Relaxed point defects in InAlN2 (Pna21)

Each is one defect in a periodic cell, named by the atoms that it adds and removes. Nearby atoms may have rearranged, and its site needn't be the most stable one. Unless it was free, the lattice is the bulk crystal's, which may come from another functional.

One interstitial In atom (Al16In17N32, charge +2, atomic moments summing to 0.8 μB), loosely relaxed in r2SCAN+rVV10:
65
Lattice="-5.7022 -6.6326 5.3494 5.7022 -6.6326 5.3494 -5.7022 6.6326 5.3494" pbc="T T T"
N 0.623 -2.334 2.228
N -2.3 -0.972 2.173
Al -0.48 -0.757 2.582
In 0.685 -2.496 4.511
N -0.395 -0.581 4.46
N -3.206 -2.622 4.583
N -0.667 -4.37 4.706
N -3.504 -5.705 4.82
N 2.244 -5.623 4.847
N -3.498 1.062 4.782
Al -2.508 -4.235 5.244
In -2.429 -0.688 5.175
Al 0.419 -5.797 5.329
In -5.211 -2.487 5.349
In -5.169 4.169 5.269
Al -5.287 -5.75 5.407
Al 3.316 -4.139 5.353
Al -5.251 0.792 5.419
Al -2.395 2.493 5.352
In -0.877 -2.551 6.473
N 0.339 -5.977 7.213
N -2.439 -3.981 7.212
N 3.172 -3.956 7.223
N -2.474 2.579 7.209
N -5.346 -5.882 7.255
N -5.313 0.607 7.26
N 0.583 -8.992 7.526
N -2.221 -7.558 7.464
N -5.116 -2.36 7.515
N -7.97 -0.992 7.53
N -2.215 -1.018 7.509
In -6.284 2.406 7.827
Al -3.14 -9.11 7.885
In 2.333 -5.77 7.946
Al 2.386 -9.115 8.047
Al -0.421 -7.495 8.024
In -3.381 -5.834 8.03
In -6.243 -4.116 8.048
In -3.351 0.824 8.041
Al -3.34 -2.496 8.064
N 0.503 -2.407 8.072
Al -6.135 -0.87 8.052
Al -0.429 -0.721 8.273
In -0.503 -4.443 8.354
N -2.973 -9.254 9.775
N -0.322 -7.292 9.898
N -3.208 -2.655 9.915
N -6.01 -0.703 9.912
N -8.836 -2.605 9.979
N -0.421 -0.618 10.097
N -0.581 -10.91 10.198
N -3.454 -5.678 10.196
N -6.292 -4.297 10.205
N -0.629 -4.322 10.435
In -2.305 -7.445 10.715
Al -5.28 -5.802 10.719
In -5.21 -2.512 10.713
In -7.996 -0.785 10.666
In -2.43 -0.829 10.719
Al -2.491 -4.157 10.755
N -5.383 -5.991 12.608
N -2.6 -4.009 12.61
Al -3.297 -9.121 13.448
In -3.393 -5.85 13.357
In -6.2 -4.147 13.385

N in place of one Al atom (Al15In16N33, charge +2), loosely relaxed in r2SCAN+rVV10:
64
Lattice="-5.7022 -6.6326 5.3494 5.7022 -6.6326 5.3494 -5.7022 6.6326 5.3494" pbc="T T T"
N -2.261 -0.978 2.136
N 0.615 -2.367 2.157
Al -0.444 -0.878 2.57
N -0.285 -0.66 4.449
N -3.189 -2.605 4.549
N 2.219 -5.672 4.822
N -0.679 -4.315 4.848
N -3.798 -5.667 4.917
N -3.433 0.962 4.855
N -5.287 -5.816 5.346
In 0.53 -2.505 5.31
In -2.278 -0.806 5.332
Al -2.392 2.469 5.336
Al 0.393 -5.806 5.365
Al 3.276 -4.243 5.39
Al -2.497 -4.1 5.391
In -5.15 -2.49 5.353
Al -5.265 0.833 5.356
In -5.151 4.139 5.35
N -5.367 -5.955 6.881
N 0.326 -5.945 7.245
N -2.543 -3.986 7.244
N 3.189 -4.016 7.236
N -5.377 0.686 7.233
N -2.466 2.622 7.228
N 0.579 -8.982 7.52
N -2.274 -7.607 7.506
N -5.104 -2.321 7.517
N 0.583 -2.307 7.533
N -7.985 -0.959 7.522
N -2.213 -0.956 7.554
In -6.21 -4.122 7.945
Al -3.258 -9.141 8.026
Al 2.408 -9.114 8.014
Al -0.446 -7.468 8.029
In -3.367 -5.814 7.957
In 2.316 -5.825 8.036
In -0.53 -4.123 8.003
Al -3.277 -2.456 8.045
Al -6.16 -0.819 8.03
Al -0.393 -0.755 8.006
In -3.384 0.83 7.988
In -6.243 2.482 8.012
N -3.108 -9.327 9.912
N -0.342 -7.337 9.915
N -8.895 -2.65 9.897
N -3.164 -2.591 9.924
N -6.107 -0.675 9.917
N -0.196 -0.404 10.027
N -3.434 -5.644 10.122
N -6.278 -4.293 10.11
N -0.586 -4.261 10.185
N -0.425 -11.195 10.273
Al -5.244 -5.781 10.637
In -2.339 -7.447 10.682
Al -2.414 -4.138 10.694
In -5.194 -2.485 10.676
In -8.092 -0.849 10.699
In -2.333 -0.774 10.688
N -5.357 -5.929 12.51
N -2.538 -4.02 12.588
In -3.413 -5.816 13.35
Al -3.288 -9.118 13.37
In -6.184 -4.164 13.354

N in place of one Al atom (Al15In16N33, charge -2), loosely relaxed in r2SCAN+rVV10:
64
Lattice="-5.7022 -6.6326 5.3494 5.7022 -6.6326 5.3494 -5.7022 6.6326 5.3494" pbc="T T T"
N 0.537 -2.482 2.203
Al -0.536 -0.987 2.648
N -0.351 -0.625 4.481
N -3.168 -2.564 4.559
N -3.038 -5.544 4.681
N 2.234 -5.606 4.853
N -0.498 -4.189 4.906
N -3.463 1.018 4.865
Al -2.336 -4.057 5.347
In -5.191 -2.554 5.347
Al 0.422 -5.768 5.371
Al 3.276 -4.08 5.352
In 0.539 -2.399 5.367
In -2.339 -0.768 5.352
Al -5.285 0.811 5.361
Al -2.397 2.516 5.367
In -5.141 3.948 5.389
N -5.323 -6.65 6.689
N 0.333 -5.94 7.246
N 3.198 -3.977 7.245
N -2.49 -3.913 7.22
N -5.385 0.699 7.239
N -2.548 2.668 7.235
N 0.557 -8.955 7.498
N 3.358 -7.6 7.54
N -2.32 -7.547 7.53
N -5.088 -2.263 7.508
N -7.958 -0.963 7.479
N -2.237 -0.919 7.543
N 0.601 -2.312 7.55
In -3.577 -5.698 7.873
In -6.095 -4.242 7.894
Al -3.315 -9.086 8.044
Al 2.355 -9.108 8.033
Al -0.477 -7.454 8.027
In 2.331 -5.759 8.039
In -0.533 -4.126 7.996
Al -3.294 -2.429 8.031
Al -6.148 -0.824 8.034
Al -0.413 -0.799 8.037
In -3.393 0.868 8.031
In -6.311 2.423 8.097
N -3.229 -9.197 9.915
N -0.32 -7.311 9.897
N -8.885 -2.625 9.908
N -3.189 -2.591 9.906
N -6.024 -0.658 9.912
N -0.417 -0.765 9.971
N -0.704 -10.776 10.144
N -3.46 -5.63 10.139
N -0.632 -4.341 10.164
N -6.318 -4.249 10.212
In -2.322 -7.403 10.646
Al -5.275 -5.741 10.662
Al -2.449 -4.13 10.679
In -5.212 -2.482 10.669
In -8.092 -0.753 10.687
In -2.403 -0.762 10.739
N -10.772 -0.314 10.812
N -2.544 -3.954 12.547
N -5.374 -5.944 12.552
Al -3.256 -9.094 13.38
In -3.395 -5.79 13.373
In -6.241 -4.135 13.412

N in place of one Al atom (Al15In16N33, charge -1, atomic moments summing to 0.7 μB), loosely relaxed in r2SCAN+rVV10:
64
Lattice="-5.7022 -6.6326 5.3494 5.7022 -6.6326 5.3494 -5.7022 6.6326 5.3494" pbc="T T T"
N 0.553 -2.44 2.185
N -2.311 -0.975 2.18
Al -0.504 -0.969 2.69
N -3.155 -2.575 4.55
N -0.353 -0.654 4.529
N -3.135 -5.584 4.679
N 2.218 -5.613 4.815
N -0.53 -4.215 4.894
N -3.452 0.991 4.862
Al 0.412 -5.791 5.345
Al -2.372 -4.099 5.329
Al 3.216 -4.081 5.331
In -5.168 -2.493 5.298
Al -5.28 0.832 5.348
Al -2.382 2.494 5.312
In 0.516 -2.426 5.39
In -2.326 -0.788 5.381
In -5.159 4.049 5.373
N -5.052 -6.776 5.734
N -5.421 -6.224 6.991
N 0.316 -5.95 7.221
N -2.533 -3.976 7.22
N 3.098 -4.004 7.22
N -5.378 0.669 7.225
N -2.487 2.648 7.2
N 0.574 -8.986 7.475
N -2.283 -7.612 7.496
N -5.092 -2.344 7.492
N 0.572 -2.286 7.59
N -2.218 -0.943 7.59
In -6.231 -4.199 7.71
In -3.41 -5.82 7.912
Al -3.308 -9.123 8.012
Al 2.385 -9.124 8.012
Al -0.454 -7.477 7.998
In 2.296 -5.81 8.042
In -0.533 -4.13 7.988
Al -3.285 -2.463 8.038
Al -6.147 -0.856 8.019
In -3.382 0.861 8.001
Al -0.394 -0.749 8.121
In -6.278 2.435 8.071
N -3.263 -9.202 9.889
N -0.324 -7.287 9.868
N -8.892 -2.628 9.903
N -3.177 -2.593 9.909
N -6.026 -0.691 9.892
N -6.298 -4.314 10.017
N -3.464 -5.632 10.113
N -0.339 -0.604 10.133
N -0.719 -10.736 10.236
N -0.609 -4.308 10.157
In -2.319 -7.435 10.632
In -5.217 -2.527 10.635
Al -5.277 -5.767 10.661
Al -2.425 -4.129 10.668
In -8.088 -0.769 10.657
In -2.399 -0.749 10.729
N -2.519 -3.976 12.534
N -5.375 -5.919 12.558
N -2.255 -7.626 12.803
In -3.365 -5.802 13.348
Al -3.287 -9.099 13.384
In -6.219 -4.143 13.489

N in place of one Al atom (Al15In16N33, charge -3, atomic moments summing to 0.7 μB), loosely relaxed in r2SCAN+rVV10:
64
Lattice="-5.7022 -6.6326 5.3494 5.7022 -6.6326 5.3494 -5.7022 6.6326 5.3494" pbc="T T T"
N 0.593 -2.41 2.207
Al -0.484 -0.922 2.613
N -0.345 -0.631 4.482
N -3.134 -2.612 4.559
N -3.207 -5.648 4.761
N 2.237 -5.617 4.828
N -0.538 -4.247 4.866
N -3.427 0.994 4.85
Al -2.371 -4.152 5.348
In -2.309 -0.796 5.343
N 5.181 -6.282 5.382
Al 0.437 -5.78 5.355
Al 3.281 -4.088 5.352
In -5.12 -2.435 5.355
In 0.48 -2.435 5.377
Al -5.247 0.857 5.363
Al -2.373 2.488 5.362
In -5.1 4.095 5.403
N -5.794 -6.293 6.639
N 0.367 -5.946 7.23
N -2.423 -3.953 7.218
N 3.246 -4.014 7.249
N -5.352 0.68 7.238
N -2.525 2.653 7.231
N 0.607 -8.963 7.472
N 3.377 -7.66 7.519
N -2.255 -7.585 7.549
N -5.052 -2.305 7.513
N -7.91 -1.005 7.497
N -2.232 -0.955 7.525
N 0.642 -2.334 7.559
In -3.558 -5.747 7.93
In -6.029 -4.315 7.859
Al 2.391 -9.144 8.037
Al -0.424 -7.464 8.027
In 2.374 -5.804 8.017
In -0.492 -4.146 8.039
Al -3.253 -2.492 8.022
Al -6.111 -0.85 8.037
Al -0.405 -0.83 8.034
In -3.356 0.845 8.014
Al -3.279 -9.097 8.07
In -6.237 2.455 8.061
N -3.296 -9.221 9.94
N -0.287 -7.239 9.884
N -3.178 -2.674 9.897
N -8.833 -2.636 9.921
N -0.351 -0.858 9.925
N -5.987 -0.686 9.912
N -0.774 -10.422 10.064
N -6.29 -4.305 10.178
N -0.564 -4.28 10.21
N -3.383 -5.683 10.276
In -2.28 -7.474 10.657
Al -5.222 -5.778 10.672
Al -2.393 -4.174 10.726
In -5.199 -2.538 10.652
In -8.027 -0.781 10.715
In -2.463 -0.829 10.706
N -5.373 -5.953 12.573
N -2.5 -3.993 12.594
Al -3.213 -9.128 13.392
In -3.365 -5.842 13.39
In -6.203 -4.13 13.408

N in place of one In atom (Al16In15N33, charge +2), loosely relaxed in r2SCAN+rVV10:
64
Lattice="-5.7022 -6.6326 5.3494 5.7022 -6.6326 5.3494 -5.7022 6.6326 5.3494" pbc="T T T"
N -2.248 -0.934 2.137
N 0.586 -2.36 2.168
Al -0.423 -0.835 2.676
N -3.231 -2.66 4.468
N -0.372 -0.764 4.559
N 2.279 -5.613 4.807
N -0.617 -4.384 4.822
N -3.38 -5.741 4.882
N -3.524 0.959 4.86
Al -5.242 -5.809 5.322
Al 3.347 -4.115 5.308
In -5.216 -2.54 5.293
In 0.52 -2.539 5.324
In -2.37 -0.836 5.326
Al -5.339 0.818 5.34
Al -2.433 2.443 5.334
Al 0.525 -5.739 5.416
Al -2.435 -4.164 5.356
In -5.179 4.111 5.353
N -5.39 -5.94 7.204
N 3.25 -3.997 7.194
N -2.56 2.649 7.214
N 0.365 -5.868 7.253
N -2.557 -3.952 7.276
N -5.392 0.638 7.254
N -5.145 -2.402 7.439
N -2.25 -7.62 7.48
N 0.604 -2.361 7.493
N -7.905 -0.984 7.594
N -2.29 -0.994 7.565
Al 2.503 -9.094 7.938
Al -0.466 -7.366 7.926
Al -3.292 -9.11 8.039
In -3.395 -5.823 7.964
In 2.365 -5.754 8.049
In -0.553 -4.093 8.039
Al -3.402 -2.442 8.007
Al -6.069 -0.927 8.009
Al -0.438 -0.872 8.015
In -3.379 0.837 7.984
In -6.232 2.477 7.998
In -6.213 -4.152 8.166
N -0.332 -7.353 9.809
N -3.178 -9.237 9.914
N -8.905 -2.676 9.879
N -0.328 -0.72 9.894
N -0.55 -10.94 10
N -3.48 -5.671 10.145
N -5.649 -1.023 10.137
N -0.73 -4.256 10.215
N -3.708 -2.428 10.152
N -6.368 -4.417 10.26
In -2.325 -7.438 10.696
Al -5.303 -5.85 10.675
In -7.982 -0.954 10.689
In -2.258 -0.664 10.714
Al -2.563 -4.177 10.767
N -4.794 -1.897 10.823
N -4.945 -2.074 12.158
N -5.319 -6.024 12.563
N -2.55 -4.035 12.605
In -6.245 -4.211 13.1
Al -3.272 -9.145 13.352
In -3.369 -5.855 13.413

N in place of one In atom (Al16In15N33, charge -2, atomic moments summing to 1.4 μB), loosely relaxed in r2SCAN+rVV10:
64
Lattice="-5.7022 -6.6326 5.3494 5.7022 -6.6326 5.3494 -5.7022 6.6326 5.3494" pbc="T T T"
N 0.573 -2.314 2.178
N -2.25 -0.955 2.165
Al -0.436 -0.801 2.665
N -0.297 -0.68 4.543
N -3.041 -2.616 4.567
N -3.432 -5.663 4.843
N -3.43 0.997 4.831
N 2.252 -5.644 4.888
N -0.558 -4.265 4.852
In -5.119 -2.468 5.084
Al -5.268 -5.785 5.308
Al 3.297 -4.15 5.339
In -2.294 -0.784 5.343
In -5.3 4.223 5.347
Al 0.419 -5.819 5.355
Al -2.381 -4.163 5.35
In 0.515 -2.502 5.357
Al -5.259 0.856 5.365
Al -2.69 2.573 5.48
N -5.336 -5.954 7.192
N 0.334 -5.918 7.248
N -2.507 -4.015 7.211
N 3.197 -3.972 7.243
N -5.355 0.705 7.22
N -5.056 -2.262 7.341
N -2.646 2.616 7.332
N -2.241 -7.634 7.511
N 0.579 -2.318 7.52
N -7.957 -0.99 7.529
N -2.25 -0.944 7.485
In -6.121 -4.038 7.738
N 0.624 -8.965 7.877
Al 2.438 -9.116 8.033
Al -0.411 -7.464 8.03
In -3.339 -5.829 7.982
In 2.342 -5.797 7.995
Al -3.284 -2.478 8.018
Al -6.106 -0.828 8.037
Al -0.45 -0.8 8.027
In -6.213 2.489 8.029
Al -3.318 -9.085 8.069
In -0.541 -4.113 8.056
In -3.404 0.779 8.085
N -3.03 -2.672 9.804
N -6.054 -0.562 9.829
N -3.191 -9.254 9.935
N -0.342 -7.232 9.911
N -5.823 -4.397 9.863
N -9.017 -2.586 9.922
N -0.401 -0.623 9.891
N -0.603 -10.917 10.162
N -3.319 -5.724 10.17
N -0.555 -4.277 10.22
In -2.261 -7.49 10.728
Al -5.077 -5.921 10.683
Al -2.418 -4.125 10.681
N -6.553 -3.711 10.669
In -7.898 -0.888 10.67
In -2.475 -0.899 10.677
N -5.343 -5.941 12.535
N -2.497 -4.003 12.576
In -6.227 -4.062 13.188
Al -3.307 -9.099 13.396
In -3.344 -5.808 13.391

N in place of one In atom (Al16In15N33, charge -4), loosely relaxed in r2SCAN+rVV10:
64
Lattice="-5.7022 -6.6326 5.3494 5.7022 -6.6326 5.3494 -5.7022 6.6326 5.3494" pbc="T T T"
N 0.588 -2.306 2.156
N -2.237 -0.958 2.15
Al -0.429 -0.799 2.651
N -0.302 -0.691 4.523
N -3.023 -2.607 4.597
N -0.553 -4.231 4.84
N -3.493 0.949 4.805
N -3.462 -5.616 4.881
N 2.266 -5.64 4.9
In -5.152 -2.477 5.071
Al -5.278 -5.755 5.298
Al 3.32 -4.139 5.316
In -2.3 -0.767 5.333
In -5.168 4.223 5.327
Al 0.428 -5.766 5.35
Al -2.383 -4.172 5.351
In 0.513 -2.475 5.35
Al -5.285 0.887 5.358
Al -2.446 2.442 5.394
N -5.378 -5.928 7.187
N 0.315 -5.905 7.245
N -2.498 -4.009 7.215
N 3.204 -3.978 7.194
N -5.372 0.726 7.194
N -5.084 -2.293 7.344
N -2.681 2.542 7.284
N -2.204 -7.691 7.513
N 0.583 -2.323 7.518
N -7.976 -0.992 7.487
N -2.25 -0.953 7.485
In -3.339 -5.872 7.853
Al -3.302 -9.151 8.037
N 0.66 -8.872 8.038
In 2.347 -5.789 7.983
In -6.153 -4.047 7.972
Al -3.299 -2.48 8.005
Al -6.124 -0.811 7.955
Al -0.441 -0.796 8.023
In -6.222 2.501 8.01
Al 2.455 -9.1 8.068
Al -0.414 -7.418 8.115
In -0.55 -4.097 8.069
In -3.429 0.766 8.091
N -6.002 -0.432 9.71
N -3.067 -2.649 9.796
N -3.204 -9.253 9.912
N -8.941 -2.713 9.862
N -0.378 -0.643 9.893
N -0.429 -7.196 9.973
N -6.427 -4.526 10.038
N -0.617 -10.918 10.081
N -3.432 -5.646 10.087
N -0.58 -4.234 10.227
In -2.378 -7.421 10.693
Al -5.218 -5.81 10.651
Al -2.463 -4.107 10.672
In -2.443 -0.897 10.666
In -7.401 -1.459 10.757
N -6.277 -3.361 10.997
N -5.312 -5.977 12.53
N -2.524 -4.005 12.58
In -6.179 -4.012 13.072
Al -3.29 -9.122 13.365
In -3.347 -5.835 13.475

N in place of one In atom (Al16In15N33, charge +3, atomic moments summing to 0.7 μB), loosely relaxed in r2SCAN+rVV10:
64
Lattice="-5.7022 -6.6326 5.3494 5.7022 -6.6326 5.3494 -5.7022 6.6326 5.3494" pbc="T T T"
N -2.249 -0.935 2.13
N 0.592 -2.362 2.173
Al -0.425 -0.841 2.673
N -3.233 -2.662 4.461
N -0.384 -0.727 4.56
N 2.274 -5.613 4.799
N -0.616 -4.372 4.823
N -3.382 -5.733 4.879
N -3.504 0.953 4.861
Al -5.23 -5.823 5.336
Al 3.317 -4.113 5.326
In -5.203 -2.512 5.292
In 0.519 -2.536 5.319
In -2.379 -0.857 5.339
Al -5.334 0.825 5.335
Al 0.521 -5.736 5.409
Al -2.435 -4.16 5.357
Al -2.494 2.454 5.353
In -5.183 4.125 5.355
N -5.372 -5.959 7.209
N 0.361 -5.871 7.244
N 3.218 -4.001 7.204
N -5.386 0.643 7.248
N -2.515 2.66 7.217
N -2.557 -3.949 7.276
N -5.141 -2.392 7.441
N -2.253 -7.613 7.482
N 0.605 -2.345 7.486
N -7.903 -0.982 7.591
N -2.289 -0.988 7.567
Al 2.504 -9.098 7.929
Al -0.469 -7.368 7.918
Al -3.288 -9.099 8.04
In -3.378 -5.818 7.974
In 2.35 -5.773 8.045
In -6.21 -4.153 8.01
In -0.548 -4.088 8.029
Al -3.394 -2.441 8.013
Al -6.07 -0.916 8.011
Al -0.439 -0.867 8.016
In -3.384 0.837 7.982
In -6.228 2.479 8
N -0.325 -7.343 9.802
N -3.178 -9.231 9.913
N -8.892 -2.661 9.886
N -0.328 -0.711 9.892
N -0.558 -10.938 10.089
N -6.434 -4.55 10.12
N -3.711 -2.435 10.146
N -5.659 -1.033 10.128
N -3.466 -5.659 10.155
N -0.711 -4.249 10.206
In -2.308 -7.441 10.698
Al -5.243 -5.892 10.707
In -7.987 -0.927 10.696
In -2.263 -0.663 10.707
Al -2.535 -4.17 10.768
N -4.81 -1.919 10.81
N -4.965 -2.101 12.15
N -5.326 -5.988 12.578
N -2.539 -4.034 12.602
In -6.263 -4.243 13.272
Al -3.276 -9.133 13.357
In -3.351 -5.847 13.414

N in place of one In atom (Al16In15N33, charge +1, atomic moments summing to 0.7 μB), loosely relaxed in r2SCAN+rVV10:
64
Lattice="-5.7022 -6.6326 5.3494 5.7022 -6.6326 5.3494 -5.7022 6.6326 5.3494" pbc="T T T"
N -2.238 -0.931 2.147
N 0.59 -2.358 2.17
Al -0.422 -0.832 2.677
N -3.232 -2.661 4.466
N -0.368 -0.773 4.562
N 2.29 -5.609 4.816
N -0.614 -4.393 4.822
N -3.382 -5.742 4.881
N -3.529 0.958 4.854
Al -5.251 -5.804 5.315
Al 3.359 -4.12 5.299
In 0.524 -2.553 5.324
In -5.214 -2.539 5.304
In -2.373 -0.839 5.327
Al -5.342 0.817 5.345
Al -2.439 2.438 5.333
Al 0.527 -5.776 5.405
Al -2.434 -4.166 5.353
In -5.184 4.121 5.351
N -5.383 -5.938 7.204
N 3.25 -3.989 7.19
N -2.547 2.648 7.211
N 0.364 -5.86 7.253
N -2.557 -3.95 7.275
N -5.387 0.637 7.262
N -2.24 -7.62 7.479
N -5.144 -2.396 7.452
N 0.601 -2.351 7.495
N -7.906 -0.979 7.593
N -2.291 -0.999 7.562
Al 2.472 -9.077 7.926
Al -0.437 -7.387 7.913
Al -3.283 -9.112 8.033
In -3.385 -5.828 7.963
In 2.368 -5.757 8.036
In -0.551 -4.094 8.038
Al -3.403 -2.448 8.047
Al -6.068 -0.924 8.05
Al -0.441 -0.853 8.016
In -3.36 0.844 7.994
In -6.239 2.478 7.995
In -6.211 -4.149 8.164
N -0.329 -7.353 9.81
N -3.173 -9.238 9.911
N -8.911 -2.677 9.88
N -0.337 -0.713 9.897
N -0.544 -10.932 9.99
N -3.481 -5.675 10.147
N -5.673 -0.986 10.136
N -6.38 -4.432 10.246
N -0.736 -4.254 10.218
N -3.66 -2.438 10.153
In -2.321 -7.436 10.696
Al -5.306 -5.856 10.675
In -7.952 -0.956 10.677
In -2.294 -0.715 10.703
Al -2.589 -4.149 10.754
N -4.854 -1.978 10.821
N -4.976 -2.122 12.231
N -5.333 -6.002 12.564
N -2.554 -4.026 12.602
In -6.181 -4.104 13.035
Al -3.273 -9.139 13.354
In -3.378 -5.846 13.407

N in place of one In atom (Al16In15N33, charge -1, atomic moments summing to 0.7 μB), loosely relaxed in r2SCAN+rVV10:
64
Lattice="-5.7022 -6.6326 5.3494 5.7022 -6.6326 5.3494 -5.7022 6.6326 5.3494" pbc="T T T"
N 0.58 -2.316 2.18
N -2.252 -0.962 2.16
Al -0.441 -0.804 2.663
N -0.305 -0.631 4.543
N -3.051 -2.612 4.558
N -3.445 -5.659 4.844
N -0.562 -4.263 4.848
N -3.412 1.01 4.83
N 2.246 -5.652 4.875
In -5.11 -2.455 5.104
Al -5.274 -5.8 5.316
Al 0.415 -5.825 5.35
Al -2.385 -4.16 5.346
Al 3.276 -4.156 5.339
In 0.512 -2.495 5.345
In -2.298 -0.787 5.347
In -5.306 4.221 5.35
Al -5.256 0.859 5.36
Al -2.735 2.594 5.482
N -5.339 -5.95 7.208
N 0.337 -5.926 7.241
N -2.507 -4.015 7.208
N 3.182 -3.978 7.246
N -5.352 0.7 7.218
N -2.605 2.616 7.311
N -5.06 -2.269 7.352
N -2.242 -7.628 7.51
N 0.577 -2.319 7.511
N -7.956 -0.992 7.519
N -2.254 -0.952 7.491
In -6.137 -4.038 7.662
N 0.615 -8.982 7.825
Al 2.434 -9.122 8.019
Al -0.409 -7.472 8.015
In -3.332 -5.828 7.984
In 2.338 -5.811 7.991
In -0.536 -4.121 8.042
Al -3.287 -2.488 8.012
Al -6.111 -0.83 8.037
Al -0.454 -0.811 8.031
In -6.211 2.489 8.025
Al -3.307 -9.083 8.059
In -3.401 0.779 8.074
N -3.086 -2.699 9.813
N -6.064 -0.582 9.835
N -3.194 -9.258 9.925
N -0.325 -7.237 9.899
N -5.788 -4.317 9.925
N -9.01 -2.575 9.918
N -0.417 -0.634 9.896
N -0.605 -10.914 10.205
N -3.312 -5.729 10.173
N -0.557 -4.275 10.209
In -2.248 -7.501 10.717
Al -5.033 -5.949 10.733
Al -2.411 -4.138 10.687
N -6.475 -3.638 10.66
In -7.921 -0.858 10.675
In -2.496 -0.914 10.674
N -5.345 -5.939 12.558
N -2.494 -4.01 12.576
In -6.218 -4.087 13.28
Al -3.311 -9.093 13.388
In -3.331 -5.811 13.396

N in place of one In atom (Al16In15N33, charge -3, atomic moments summing to 0.7 μB), loosely relaxed in r2SCAN+rVV10:
64
Lattice="-5.7022 -6.6326 5.3494 5.7022 -6.6326 5.3494 -5.7022 6.6326 5.3494" pbc="T T T"
N 0.593 -2.312 2.161
N -2.232 -0.965 2.15
Al -0.428 -0.802 2.656
N -0.305 -0.688 4.531
N -3.023 -2.64 4.595
N -0.547 -4.266 4.835
N -3.458 0.967 4.802
N -3.407 -5.712 4.881
N 2.273 -5.647 4.867
In -5.142 -2.469 5.08
Al -5.265 -5.783 5.322
Al 0.44 -5.807 5.336
Al 3.327 -4.153 5.312
In 0.52 -2.497 5.332
In -2.304 -0.79 5.337
In -5.223 4.199 5.333
Al -2.367 -4.192 5.362
Al -5.268 0.875 5.357
Al -2.491 2.51 5.353
N -5.365 -5.916 7.217
N 0.329 -5.913 7.231
N -2.499 -4.021 7.22
N 3.193 -3.981 7.193
N -5.35 0.714 7.206
N -2.626 2.583 7.245
N -5.077 -2.297 7.347
N -2.227 -7.651 7.506
N 0.578 -2.32 7.499
N -7.963 -0.991 7.499
N -2.247 -0.958 7.487
In -3.345 -5.844 7.947
In -6.173 -4.03 7.941
Al -3.29 -9.129 8.026
N 0.666 -8.89 8.016
In 2.345 -5.805 7.973
Al -3.295 -2.486 8.01
Al -6.105 -0.823 7.991
Al -0.443 -0.804 8.029
In -6.211 2.492 8.012
Al 2.462 -9.107 8.066
Al -0.413 -7.433 8.07
In -0.535 -4.111 8.05
In -3.388 0.79 8.057
N -3.087 -2.669 9.808
N -6.01 -0.535 9.775
N -3.186 -9.264 9.9
N -0.401 -7.204 9.945
N -8.979 -2.659 9.855
N -0.382 -0.649 9.902
N -0.586 -10.932 10.107
N -3.413 -5.669 10.141
N -6.331 -4.464 10.077
N -0.579 -4.258 10.216
In -2.335 -7.449 10.698
Al -5.191 -5.849 10.681
Al -2.449 -4.117 10.68
In -7.776 -1.056 10.671
In -2.457 -0.906 10.661
N -6.356 -3.369 10.976
N -5.326 -5.964 12.55
N -2.51 -4.008 12.583
In -6.167 -4.017 13.129
Al -3.303 -9.116 13.349
In -3.346 -5.826 13.424

Al in place of one N atom (Al17In16N31, charge +2), loosely relaxed in r2SCAN+rVV10:
64
Lattice="-5.7022 -6.6326 5.3494 5.7022 -6.6326 5.3494 -5.7022 6.6326 5.3494" pbc="T T T"
N 0.565 -2.261 2.187
N -2.416 -1.04 2.278
Al -0.615 -0.937 2.775
N -3.349 -5.649 4.638
N -3.227 -2.668 4.617
N -0.341 -0.657 4.623
N -0.568 -4.272 4.844
N 2.264 -5.682 4.878
N -3.453 0.98 4.862
Al -2.393 -4.164 5.348
In -2.39 -0.832 5.343
Al 0.433 -5.785 5.376
Al 3.295 -4.188 5.385
In -5.198 -2.541 5.401
In 0.541 -2.508 5.369
Al -5.265 0.83 5.377
Al -2.477 2.487 5.382
In -5.157 4.139 5.358
Al -6.059 -5.985 6.134
N 0.352 -5.937 7.245
N -2.467 -3.996 7.223
N 3.355 -4.044 7.291
N -5.382 0.699 7.258
N -2.676 2.656 7.253
N 0.545 -8.941 7.534
N 0.655 -2.374 7.535
N -5.061 -2.313 7.54
N -7.868 -1.082 7.463
N -2.245 -0.965 7.513
N -2.323 -7.516 7.573
In 2.33 -5.799 8.045
In -0.515 -4.162 8.027
Al -3.25 -2.492 8.012
Al -0.46 -0.954 8.003
Al -6.099 -0.846 8.049
In -6.169 2.533 8.043
Al 2.329 -9.171 8.116
Al -3.339 -9.051 8.066
Al -0.455 -7.41 8.054
In -3.514 -5.684 8.117
In -3.394 0.794 8.061
In -6.03 -4.14 8.24
N -3.161 -9.314 9.925
N -0.298 -7.341 9.926
N -8.871 -2.612 9.93
N -3.171 -2.646 9.897
N -6.045 -0.665 9.928
N -0.304 -0.626 9.929
N -0.524 -11.095 10.218
N -0.568 -4.278 10.201
N -3.403 -5.681 10.411
N -6.295 -4.282 10.45
In -2.282 -7.514 10.638
Al -2.37 -4.119 10.723
In -5.153 -2.431 10.704
In -8.047 -0.783 10.722
Al -5.239 -5.812 10.828
In -2.421 -0.881 10.779
N -2.453 -3.903 12.584
N -5.29 -5.921 12.841
In -3.011 -5.841 13.082
In -6.378 -3.982 13.117
Al -3.211 -9.149 13.399
Al -5.056 -5.711 14.716
